Relaxed surfaces of BiNiSe (P213)

Miller indices refer to the conventional cell with roughly a = 6.2 Å. A slab's termination, or an adsorbate's site, needn't be the most stable one. Unless it was free, the lattice is the bulk crystal's, which may come from another functional.

A (100) slab with S added as an adsorbate (8 Bi, 8 Ni, 1 S and 8 Se atoms), relaxed in RPBE with the first 16 atoms held:
25
Lattice="6.3218 0 0 0 6.3218 0 0 0 25.6543" pbc="T T F"
Bi 2.667 5.761 6.014
Se 5.705 0.768 6.104
Ni 1.491 1.685 6.909
Ni 4.954 5.029 7.174
Se 0.885 4.013 7.473
Bi 3.971 2.47 7.554
Bi 0.598 0.706 9.201
Se 3.83 5.569 9.262
Ni 1.594 4.612 9.864
Ni 4.482 1.477 10.112
Se 2.267 2.384 10.812
Bi 5.485 3.9 10.838
Se 5.427 0.777 12.342
Bi 2.324 5.583 12.316
Ni 1.321 1.684 13.042
Ni 4.755 4.87 13.29
Se 0.649 3.916 13.885
Bi 3.752 2.397 14.041
Se 3.99 5.47 15.515
Bi 0.795 0.809 15.794
Ni 1.747 4.567 15.958
Ni 4.442 1.395 16.421
Se 2.541 2.637 17.124
Bi 5.819 4.334 17.41
S 5.552 0.587 18.159

A (100) slab with S added as an adsorbate (8 Bi, 8 Ni, 1 S and 8 Se atoms), relaxed in RPBE with the first 16 atoms held:
25
Lattice="6.3218 0 0 0 6.3218 0 0 0 25.6543" pbc="T T F"
Bi 2.667 5.761 6.014
Se 5.705 0.768 6.104
Ni 1.491 1.685 6.909
Ni 4.954 5.029 7.174
Se 0.885 4.013 7.473
Bi 3.971 2.47 7.554
Bi 0.598 0.706 9.201
Se 3.83 5.569 9.262
Ni 1.594 4.612 9.864
Ni 4.482 1.477 10.112
Se 2.267 2.384 10.812
Bi 5.485 3.9 10.838
Se 5.427 0.777 12.342
Bi 2.324 5.583 12.316
Ni 1.321 1.684 13.042
Ni 4.755 4.87 13.29
Se 0.662 3.943 13.934
Bi 3.79 2.432 14.016
Bi 0.706 0.676 15.537
Se 3.895 5.389 15.554
Ni 1.557 4.46 16.051
Ni 4.6 1.336 16.303
Bi 5.588 3.675 17.277
Se 2.639 1.51 17.544
S 1.972 3.655 18.078

A (100) slab (8 Bi, 8 Ni and 8 Se atoms), relaxed in RPBE with the first 16 atoms held:
24
Lattice="6.3218 0 0 0 6.3218 0 0 0 25.6543" pbc="T T F"
Bi 2.667 5.761 6.014
Se 5.705 0.768 6.104
Ni 1.491 1.685 6.909
Ni 4.954 5.029 7.174
Se 0.885 4.013 7.473
Bi 3.971 2.47 7.554
Bi 0.598 0.706 9.201
Se 3.83 5.569 9.262
Ni 1.594 4.612 9.864
Ni 4.482 1.477 10.112
Se 2.267 2.384 10.812
Bi 5.485 3.9 10.838
Se 5.427 0.777 12.342
Bi 2.324 5.583 12.316
Ni 1.321 1.684 13.042
Ni 4.755 4.87 13.29
Se 0.675 3.916 13.89
Bi 3.761 2.456 13.955
Bi 0.816 0.704 15.609
Se 4.059 5.485 15.682
Ni 1.803 4.468 15.976
Ni 4.662 1.495 16.255
Se 2.556 2.414 17.045
Bi 5.84 3.736 17.141
